Relaxed structures: Im-3m Na(110) on I4/mmm TaNi2(112)

10 cells of Na(110) on 6 of TaNi2(112), with [1-12] along [5-3-1]; the film is strained by +0.8% and −4.3% in the plane and +2.3% along its normal. The learned potential PET-MAD placed the film on the substrate, for up to three pairs of terminations. DFT then relaxed up to 6 Å on each side of the interface, with the rest of the substrate held and the rest of the film rigid, and the same atoms of each slab alone.

The interface (Na40Ni72Ta36), relaxed in r2SCAN+rVV10:
148
Lattice="8.8666 4.4888 0 -8.8666 8.9776 0 0 0 34.56" pbc="T T F"
Ni -0.009 4.209 6.572
Ni 4.424 4.209 6.572
Ni -4.443 8.698 6.572
Ni -0.01 8.698 6.572
Ni 4.424 8.698 6.572
Ni -0.009 13.187 6.572
Ta -2.224 5.506 6.997
Ta 2.209 5.506 6.997
Ta 6.643 5.506 6.997
Ta -6.657 9.995 6.997
Ta -2.224 9.995 6.997
Ta 2.209 9.995 6.997
Ni -0.007 2.038 7.7
Ni -4.44 6.527 7.7
Ni -0.007 6.527 7.7
Ni 4.427 6.527 7.7
Ni -4.44 11.016 7.7
Ni -0.007 11.016 7.7
Ni -2.222 3.302 8.093
Ni 2.211 3.302 8.093
Ni -6.655 7.791 8.093
Ni -2.222 7.791 8.093
Ni 2.211 7.791 8.093
Ni -2.222 12.28 8.093
Ta -0.004 4.335 8.919
Ta 4.429 4.335 8.919
Ta -4.438 8.824 8.919
Ta -0.004 8.824 8.919
Ta 4.429 8.824 8.919
Ta -0.004 13.313 8.919
Ni -2.221 5.557 9.433
Ni 2.212 5.557 9.433
Ni 6.646 5.557 9.433
Ni -6.654 10.046 9.433
Ni -2.221 10.046 9.433
Ni 2.212 10.046 9.433
Ni -0.003 2.11 10.242
Ni -4.436 6.599 10.242
Ni -0.003 6.599 10.242
Ni 4.431 6.599 10.242
Ni -4.436 11.088 10.242
Ni -0.003 11.088 10.242
Ta -2.218 3.286 10.805
Ta 2.216 3.286 10.805
Ta -6.651 7.775 10.805
Ta -2.218 7.775 10.805
Ta 2.216 7.775 10.805
Ta -2.218 12.264 10.805
Ni -0.001 4.385 11.488
Ni 4.432 4.385 11.488
Ni -4.435 8.874 11.488
Ni -0.001 8.874 11.488
Ni 4.432 8.874 11.488
Ni -0.001 13.363 11.488
Ni -2.219 5.569 12.016
Ni 2.214 5.564 12.022
Ni 6.65 5.562 12.022
Ni -6.649 10.056 12.029
Ni -2.22 10.055 12.028
Ni 2.212 10.055 12.025
Ta -0.001 2.16 12.766
Ta 0 6.65 12.762
Ta 4.43 6.647 12.76
Ta -4.44 6.658 12.756
Ta -4.435 11.146 12.768
Ta -0.005 11.141 12.764
Ni -2.222 3.341 13.294
Ni 2.214 3.342 13.316
Ni -6.654 7.835 13.312
Ni -2.221 7.834 13.314
Ni 2.214 7.831 13.304
Ni -2.219 12.317 13.317
Ni -0.006 4.372 14.118
Ni 4.431 4.381 14.124
Ni -4.442 8.894 14.08
Ni -0.006 8.874 14.096
Ni 4.426 8.887 14.071
Ni 0 13.361 14.11
Ta -2.214 5.592 14.612
Ta 2.211 5.585 14.632
Ta 6.649 5.585 14.63
Ta 2.205 10.09 14.638
Ta -6.657 10.089 14.65
Ta -2.224 10.083 14.65
Ni -4.437 6.653 15.428
Ni 4.428 6.65 15.436
Ni 0.005 2.142 15.476
Ni -0.008 6.627 15.462
Ni -4.444 11.146 15.475
Ni -0.014 11.127 15.461
Ni -2.218 3.391 15.819
Ni 2.211 7.887 15.837
Ni 2.218 3.405 15.886
Ni 6.625 3.396 15.88
Ni -6.662 7.879 15.862
Ni -2.212 7.867 15.877
Ta -4.435 8.908 16.527
Ta 0.006 8.904 16.541
Ta 4.425 8.934 16.509
Ta -0.012 4.416 16.58
Ta 4.426 4.471 16.587
Ta -0.012 13.387 16.571
Ni 2.249 1.176 17.039
Ni -2.233 5.629 16.984
Ni 2.152 5.706 16.998
Ni 6.688 5.696 16.997
Ni -2.233 10.135 17.033
Ni 2.202 10.146 17.038
Na 0.269 1.961 19.034
Na -2.604 3.381 18.957
Na -3.909 6.716 18.963
Na -0.502 6.689 18.951
Na 2.557 7.921 18.95
Na -6.759 8.015 18.989
Na -0.338 10.512 19.225
Na -4.349 10.581 19.191
Na 2.452 4.248 19.296
Na 6.542 4.169 19.276
Na 3.922 6.085 21.994
Na -1.603 8.704 22.013
Na -3.295 5.143 22.149
Na 0.321 5.512 22.129
Na 1.971 9.318 22.088
Na 2.089 2.346 22.247
Na -5.078 8.272 22.224
Na 0.194 12.458 22.194
Na -1.471 2.052 22.253
Na 5.56 2.898 22.357
Na 1.141 0.669 25.138
Na -0.632 3.812 25.138
Na 2.915 4.261 25.138
Na 6.461 4.709 25.138
Na -5.952 6.505 25.138
Na -2.405 6.954 25.138
Na 1.141 7.403 25.138
Na 4.688 7.851 25.138
Na -4.179 10.096 25.138
Na -0.632 10.545 25.138
Na -1.517 2.021 28.102
Na 2.03 2.47 28.102
Na 5.577 2.919 28.102
Na -3.29 5.163 28.102
Na 0.257 5.612 28.102
Na 3.803 6.061 28.102
Na -5.063 8.305 28.102
Na -1.517 8.754 28.102
Na 2.03 9.203 28.102
Na 0.257 12.345 28.102

The strained slab of Im-3m Na(110) alone (Na40), relaxed in r2SCAN+rVV10:
40
Lattice="8.8666 4.4888 0 -8.8666 8.9776 0 0 0 22.4" pbc="T T F"
Na 1.127 0.688 6.744
Na -0.642 3.825 6.733
Na 2.895 4.278 6.746
Na 6.447 4.72 6.739
Na -2.429 6.971 6.745
Na 4.67 7.865 6.744
Na -4.2 10.109 6.742
Na -0.673 10.577 6.74
Na -5.974 6.514 6.757
Na 1.118 7.425 6.755
Na -1.546 2.016 9.708
Na 2.012 2.473 9.714
Na 5.553 2.922 9.715
Na -3.312 5.169 9.709
Na 0.215 5.606 9.702
Na 3.769 6.072 9.715
Na -5.077 8.309 9.715
Na -1.531 8.768 9.71
Na 2.009 9.207 9.713
Na 0.247 12.355 9.711
Na 1.137 0.672 12.704
Na -0.637 3.814 12.704
Na 2.91 4.263 12.704
Na 6.457 4.712 12.704
Na -5.957 6.508 12.704
Na -2.41 6.956 12.704
Na 1.137 7.405 12.704
Na 4.683 7.854 12.704
Na -4.183 10.099 12.704
Na -0.637 10.547 12.704
Na -1.521 2.024 15.667
Na 2.025 2.473 15.667
Na 5.572 2.921 15.667
Na -3.295 5.166 15.667
Na 0.252 5.615 15.667
Na 3.799 6.064 15.667
Na -5.068 8.308 15.667
Na -1.521 8.757 15.667
Na 2.025 9.206 15.667
Na 0.252 12.348 15.667

The interface (Na40Ni72Ta36), relaxed in r2SCAN+rVV10:
148
Lattice="8.8666 4.4888 0 -8.8666 8.9776 0 0 0 34.56" pbc="T T F"
Ta -0.004 2.094 6.56
Ta -4.437 6.582 6.56
Ta -0.004 6.582 6.56
Ta 4.43 6.582 6.56
Ta -4.437 11.071 6.56
Ta -0.004 11.071 6.56
Ni -2.22 3.115 7.095
Ni 2.213 3.115 7.095
Ni -6.654 7.604 7.095
Ni -2.22 7.604 7.095
Ni 2.213 7.604 7.095
Ni -2.22 12.093 7.095
Ni -0.003 4.336 7.635
Ni 4.43 4.336 7.635
Ni -4.436 8.825 7.635
Ni -0.003 8.825 7.635
Ni 4.43 8.825 7.635
Ni -0.003 13.314 7.635
Ta -2.221 5.449 8.299
Ta 2.212 5.449 8.299
Ta 6.646 5.449 8.299
Ta -6.654 9.938 8.299
Ta -2.221 9.938 8.299
Ta 2.212 9.938 8.299
Ni -0.011 2.11 8.971
Ni -4.445 6.599 8.971
Ni -0.011 6.599 8.971
Ni 4.422 6.599 8.971
Ni -4.445 11.088 8.971
Ni -0.011 11.088 8.971
Ni -2.227 3.237 9.634
Ni 2.206 3.237 9.634
Ni -6.66 7.726 9.634
Ni -2.227 7.726 9.634
Ni 2.206 7.726 9.634
Ni -2.227 12.215 9.634
Ta -0.003 4.371 10.274
Ta 4.43 4.371 10.274
Ta -4.436 8.86 10.274
Ta -0.003 8.86 10.274
Ta 4.43 8.86 10.274
Ta -0.003 13.349 10.274
Ni -2.215 5.504 10.875
Ni 2.218 5.504 10.875
Ni 6.652 5.504 10.875
Ni -6.648 9.993 10.875
Ni -2.215 9.993 10.875
Ni 2.218 9.993 10.875
Ni 0.003 2.148 11.55
Ni -4.43 6.637 11.55
Ni 0.003 6.637 11.55
Ni 4.437 6.637 11.55
Ni -4.43 11.126 11.55
Ni 0.003 11.126 11.55
Ta -2.217 3.289 12.161
Ta 2.221 3.29 12.16
Ta -6.651 7.78 12.163
Ta -2.215 7.779 12.16
Ta 2.218 7.781 12.158
Ta -2.214 12.265 12.158
Ni -0.002 4.383 12.889
Ni 4.437 4.376 12.91
Ni -4.428 8.871 12.898
Ni -0.001 8.874 12.902
Ni 4.427 8.87 12.897
Ni 0.005 13.353 12.906
Ni -2.222 5.576 13.419
Ni 2.217 5.585 13.412
Ni 6.652 5.584 13.415
Ni -6.643 10.071 13.418
Ni -2.216 10.069 13.427
Ni 2.206 10.079 13.421
Ta 0.009 2.152 14.159
Ta -4.437 6.645 14.151
Ta 0 6.649 14.155
Ta 4.434 6.644 14.17
Ta -4.425 11.128 14.178
Ta -0.009 11.135 14.185
Ni -2.201 3.368 14.63
Ni 2.239 3.376 14.618
Ni 6.639 3.38 14.609
Ni -6.673 7.872 14.628
Ni -2.227 7.865 14.623
Ni 2.214 7.876 14.612
Ni 0.029 4.395 15.502
Ni -4.442 8.882 15.55
Ni 4.435 8.873 15.522
Ni 4.446 4.375 15.55
Ni 0.004 8.882 15.551
Ni -0.012 13.365 15.55
Ta -2.202 5.548 15.97
Ta 2.231 5.579 15.975
Ta 6.644 5.583 15.985
Ta -2.216 10.045 16.012
Ta -6.654 10.081 15.993
Ta 2.222 10.083 15.996
Ni -0.031 2.233 16.618
Ni -4.398 6.691 16.586
Ni 0.041 6.679 16.609
Ni 4.4 6.701 16.661
Ni -4.428 11.156 16.672
Ni 0.041 11.175 16.687
Ni -2.309 3.306 17.039
Ni 2.154 3.366 17.018
Ni -2.156 7.777 17.004
Ni -6.534 7.863 17.024
Ni 2.214 7.855 17.004
Ni -2.137 12.314 16.979
Na -0.032 0.106 18.503
Na 4.542 4.442 18.467
Na -0.189 4.501 18.514
Na -4.39 4.621 18.525
Na -0.089 8.678 18.615
Na -4.201 8.484 18.743
Na 2.56 1.847 19.306
Na 2.258 6.38 19.332
Na -2.178 10.996 19.386
Na 1.871 11.012 19.394
Na 6.481 6.718 19.875
Na -0.668 6.168 21.877
Na 0.728 2.942 22.115
Na 4.421 3.212 22.128
Na -4.188 5.461 22.094
Na -0.878 12.851 22.148
Na -6.171 8.663 22.202
Na -2.608 9.085 22.239
Na 1.014 9.466 22.274
Na 3.283 6.469 22.387
Na 0.114 1.061 25.144
Na -1.66 4.203 25.144
Na 1.887 4.652 25.144
Na 5.433 5.101 25.144
Na -3.433 7.345 25.144
Na 0.114 7.794 25.144
Na 3.66 8.243 25.144
Na -5.206 10.487 25.144
Na -1.66 10.936 25.144
Na 1.887 11.385 25.144
Na 1.002 2.861 28.107
Na 4.549 3.31 28.107
Na -4.318 5.554 28.107
Na -0.771 6.003 28.107
Na 2.775 6.452 28.107
Na 6.322 6.901 28.107
Na -6.091 8.697 28.107
Na -2.545 9.146 28.107
Na 1.002 9.594 28.107
Na -0.771 12.737 28.107

The interface (Na40Ni72Ta36), relaxed in r2SCAN+rVV10:
148
Lattice="8.8666 4.4888 0 -8.8666 8.9776 0 0 0 34.56" pbc="T T F"
Ni -2.233 3.185 6.594
Ni 2.2 3.184 6.594
Ni -6.667 7.673 6.594
Ni -2.233 7.673 6.594
Ni 2.2 7.673 6.594
Ni -2.233 12.162 6.594
Ni -0.008 4.34 6.991
Ni 4.425 4.34 6.991
Ni -4.442 8.829 6.991
Ni -0.008 8.829 6.991
Ni 4.425 8.829 6.991
Ni -0.008 13.317 6.991
Ta -2.22 5.456 7.643
Ta 2.213 5.456 7.643
Ta 6.647 5.456 7.643
Ta -6.653 9.945 7.643
Ta -2.22 9.945 7.643
Ta 2.213 9.944 7.643
Ni 0 2.174 8.003
Ni -4.433 6.663 8.003
Ni 0 6.663 8.003
Ni 4.433 6.663 8.003
Ni -4.434 11.152 8.003
Ni 0 11.152 8.003
Ni -2.215 3.153 8.994
Ni 2.218 3.153 8.994
Ni -6.649 7.641 8.994
Ni -2.215 7.641 8.994
Ni 2.218 7.641 8.994
Ni -2.215 12.13 8.994
Ta -0.002 4.381 9.436
Ta 4.432 4.381 9.436
Ta -4.435 8.87 9.436
Ta -0.001 8.87 9.436
Ta 4.432 8.87 9.436
Ta -0.002 13.358 9.436
Ni -2.221 5.438 10.175
Ni 2.212 5.438 10.175
Ni 6.645 5.438 10.175
Ni -6.655 9.927 10.175
Ni -2.222 9.927 10.175
Ni 2.212 9.927 10.175
Ni -0.003 2.163 10.677
Ni -4.437 6.652 10.677
Ni -0.003 6.652 10.677
Ni 4.43 6.652 10.677
Ni -4.437 11.14 10.677
Ni -0.003 11.14 10.677
Ta -2.218 3.261 11.437
Ta 2.216 3.261 11.437
Ta -6.651 7.75 11.437
Ta -2.218 7.75 11.437
Ta 2.216 7.75 11.437
Ta -2.218 12.239 11.437
Ni -0.002 4.44 11.975
Ni 4.435 4.437 11.986
Ni -4.433 8.925 11.978
Ni 0 8.922 11.981
Ni 4.432 8.924 11.979
Ni 0.001 13.412 11.962
Ni -2.217 5.491 12.771
Ni 2.217 5.5 12.76
Ni 6.654 5.49 12.767
Ni -6.646 9.97 12.763
Ni -2.219 9.974 12.772
Ni 2.217 9.983 12.769
Ta 0.003 2.176 13.264
Ta -4.43 6.669 13.286
Ta 0 6.667 13.292
Ta 4.439 6.666 13.292
Ta 0 11.147 13.278
Ta -4.43 11.16 13.282
Ni -2.202 3.265 14.034
Ni 2.217 3.265 14.002
Ni 2.231 7.766 14.025
Ni -2.227 12.243 14.022
Ni -6.645 7.752 14.054
Ni -2.21 7.751 14.05
Ni 0.009 4.445 14.517
Ni -4.419 8.945 14.525
Ni 0.013 8.926 14.538
Ni 4.451 8.938 14.528
Ni -0.001 13.425 14.483
Ni 4.423 4.447 14.554
Ta -2.208 5.55 15.315
Ta 2.211 5.567 15.3
Ta 6.64 5.558 15.308
Ta -6.621 10.036 15.289
Ta -2.194 10.046 15.315
Ta 2.225 10.054 15.315
Ni 0.003 2.174 15.876
Ni -4.409 6.708 15.912
Ni 4.419 6.67 15.95
Ni -4.411 11.189 15.928
Ni 0.025 11.161 15.9
Ni -0.001 6.64 15.956
Ni 2.23 3.394 16.488
Ni 6.675 3.394 16.533
Ni -2.275 3.362 16.579
Ni -6.597 7.85 16.621
Ni -2.192 7.842 16.597
Ni 2.213 7.852 16.57
Ta 0.046 13.381 16.896
Ta -0.016 4.317 16.951
Ta 4.426 4.42 17.008
Ta -4.374 8.943 16.973
Ta 0.016 8.893 16.986
Ta 4.391 8.938 16.965
Na 2.238 1.768 18.727
Na 1.766 5.931 18.723
Na -1.402 1.733 18.826
Na -2.166 5.583 18.825
Na -2.931 11.366 18.993
Na 4.714 6.831 19.22
Na 0.375 11.526 19.244
Na -5.16 7.119 19.266
Na 2.123 8.888 19.505
Na -1.782 8.485 19.567
Na 3.235 4.115 21.43
Na -0.355 3.733 21.475
Na -7.75 9.396 21.92
Na -4.265 9.735 21.94
Na 6.584 4.488 21.957
Na 1.086 7.065 22.182
Na -2.499 6.583 22.31
Na 4.78 7.736 22.273
Na -0.647 10.238 22.283
Na -6.037 6.245 22.398
Na -1.496 1.735 25.084
Na 2.051 2.184 25.084
Na -3.269 4.877 25.084
Na 0.278 5.326 25.084
Na 3.824 5.775 25.084
Na -5.042 8.019 25.084
Na -1.496 8.468 25.084
Na 2.051 8.917 25.084
Na -3.269 11.61 25.084
Na 0.278 12.059 25.084
Na -0.607 3.535 28.047
Na 2.939 3.984 28.047
Na 6.486 4.433 28.047
Na -5.927 6.229 28.047
Na -2.381 6.678 28.047
Na 1.166 7.126 28.047
Na 4.713 7.575 28.047
Na -7.7 9.371 28.047
Na -4.154 9.82 28.047
Na -0.607 10.269 28.047
